Relaxed structures: Fm-3m NaCl(100) on I41/amd In2S3(001)

4 cells of NaCl(100) on 1 of In2S3(001), with [01-1] along [010]; the film is strained by −2.6% and −2.6% in the plane and +1.2% along its normal. The learned potential PET-MAD placed the film on the substrate, for up to three pairs of terminations. DFT then relaxed up to 6 Å on each side of the interface, with the rest of the substrate held and the rest of the film rigid, and the same atoms of each slab alone.

The interface (28 Cl, 24 In, 28 Na and 36 S atoms), relaxed in r2SCAN+rVV10:
116
Lattice="7.6427 0 0 0 7.6427 0 0 0 56" pbc="T T F"
S 2.119 3.824 7.157
S 5.523 3.818 7.16
S 5.576 0 7.597
S 2.061 7.64 7.596
In 3.817 1.911 7.723
In 3.82 5.731 7.72
In -0.001 3.821 8.489
In 1.831 0 10.134
In 5.814 0.002 10.134
S 0.002 1.899 10.14
S 7.642 5.744 10.139
S 3.823 1.803 10.246
S 3.821 5.841 10.246
In 3.821 3.821 11.625
S 1.841 0 12.694
S 5.802 0 12.694
In 0 1.763 12.827
In 0 5.88 12.827
S 1.741 3.821 12.97
S 5.902 3.821 12.97
S 0 2.08 15.447
S 0 5.562 15.447
In 2.058 3.821 15.59
In 5.584 3.821 15.59
S 3.821 1.98 15.723
S 3.821 5.662 15.723
In 0 0 16.791
S 1.961 3.821 18.24
S 5.682 3.821 18.24
S 1.961 0 18.299
S 5.682 0 18.299
In 3.821 1.911 18.269
In 3.821 5.732 18.269
In 0 3.821 19.747
S 3.821 1.841 20.816
S 3.821 5.802 20.816
In 2.058 0 20.949
In 5.584 0 20.949
S 0 1.741 21.091
S 0 5.902 21.091
S 1.741 0 23.569
S 5.902 0 23.569
In 0 2.058 23.712
In 0 5.584 23.712
S 1.841 3.821 23.845
S 5.802 3.821 23.845
In 3.821 0.001 24.906
S 0.001 1.959 26.381
S 3.822 2 26.367
In 1.881 3.822 26.39
In 5.763 3.822 26.39
S 3.822 5.644 26.366
S 0.001 5.684 26.381
In 0.001 0 27.938
In 3.822 1.949 28.975
S 2.043 3.822 28.962
S 5.602 3.821 28.961
In 3.823 5.694 28.974
S 2.104 0 29.237
S 5.541 0 29.237
Cl 3.825 1.948 31.819
Cl 3.825 5.7 31.82
Na 1.817 3.825 31.871
Na 5.834 3.824 31.866
Na 1.853 0.002 32.006
Na 5.797 0.004 32.005
Cl 0.005 1.907 32.028
Cl 0.003 5.743 32.029
Cl 1.931 3.827 34.743
Cl 5.721 3.826 34.743
Cl 1.939 0.005 34.771
Cl 5.713 0.006 34.771
Na 0.005 1.922 34.751
Na 3.825 1.929 34.76
Na 0.004 5.731 34.752
Na 3.826 5.724 34.758
Na 1.915 0.006 37.568
Na 5.737 0.006 37.568
Cl 0.005 1.917 37.568
Cl 3.826 1.917 37.568
Na 1.915 3.827 37.568
Na 5.737 3.827 37.568
Cl 0.005 5.738 37.568
Cl 3.826 5.738 37.568
Cl 1.915 0.006 40.379
Cl 5.737 0.006 40.379
Na 0.005 1.917 40.379
Na 3.826 1.917 40.379
Cl 1.915 3.827 40.379
Cl 5.737 3.827 40.379
Na 0.005 5.738 40.379
Na 3.826 5.738 40.379
Na 1.915 0.006 43.189
Na 5.737 0.006 43.189
Cl 0.005 1.917 43.189
Cl 3.826 1.917 43.189
Na 1.915 3.827 43.189
Na 5.737 3.827 43.189
Cl 0.005 5.738 43.189
Cl 3.826 5.738 43.189
Cl 1.921 0.007 45.985
Cl 5.742 0.007 45.985
Na 0.014 1.921 46.016
Na 3.836 1.921 46.016
Cl 1.921 3.828 45.985
Cl 5.742 3.828 45.985
Na 0.014 5.743 46.016
Na 3.836 5.743 46.016
Na 1.919 0.006 48.749
Na 5.74 0.006 48.749
Na 1.919 3.827 48.749
Na 5.74 3.827 48.749
Cl 0.008 1.915 48.866
Cl 3.829 1.915 48.866
Cl 0.008 5.737 48.866
Cl 3.829 5.737 48.866

The strained slab of Fm-3m NaCl(100) alone (28 Cl and 28 Na atoms), relaxed in r2SCAN+rVV10:
56
Lattice="7.6427 0 0 0 7.6427 0 0 0 30.24" pbc="T T F"
Cl 0.013 1.912 6.637
Cl 3.833 1.911 6.639
Cl 0.01 5.734 6.637
Cl 3.831 5.734 6.64
Na 1.921 0.001 6.757
Na 5.743 0.003 6.755
Na 1.922 3.827 6.758
Na 5.742 3.825 6.755
Cl 1.92 0.001 9.513
Cl 5.741 0.003 9.511
Na 0.01 1.914 9.47
Na 3.829 1.914 9.474
Cl 1.919 3.824 9.513
Cl 5.741 3.823 9.509
Na 0.007 5.736 9.474
Na 3.831 5.735 9.476
Na 1.916 0.009 12.305
Na 5.737 0.009 12.305
Cl 0.005 1.919 12.305
Cl 3.826 1.919 12.305
Na 1.916 3.83 12.305
Na 5.737 3.83 12.305
Cl 0.005 5.741 12.305
Cl 3.826 5.741 12.305
Cl 1.916 0.009 15.116
Cl 5.737 0.009 15.116
Na 0.005 1.919 15.116
Na 3.826 1.919 15.116
Cl 1.916 3.83 15.116
Cl 5.737 3.83 15.116
Na 0.005 5.741 15.116
Na 3.826 5.741 15.116
Na 1.916 0.009 17.926
Na 5.737 0.009 17.926
Cl 0.005 1.919 17.926
Cl 3.826 1.919 17.926
Na 1.916 3.83 17.926
Na 5.737 3.83 17.926
Cl 0.005 5.741 17.926
Cl 3.826 5.741 17.926
Cl 1.921 0.01 20.722
Cl 5.742 0.01 20.722
Cl 1.921 3.831 20.722
Cl 5.742 3.831 20.722
Na 0.015 1.924 20.753
Na 3.836 1.924 20.753
Na 0.015 5.745 20.753
Na 3.836 5.745 20.753
Na 1.919 0.008 23.487
Na 5.74 0.008 23.487
Na 1.919 3.83 23.487
Na 5.74 3.83 23.487
Cl 0.008 1.918 23.603
Cl 3.83 1.918 23.603
Cl 0.008 5.739 23.603
Cl 3.83 5.739 23.603
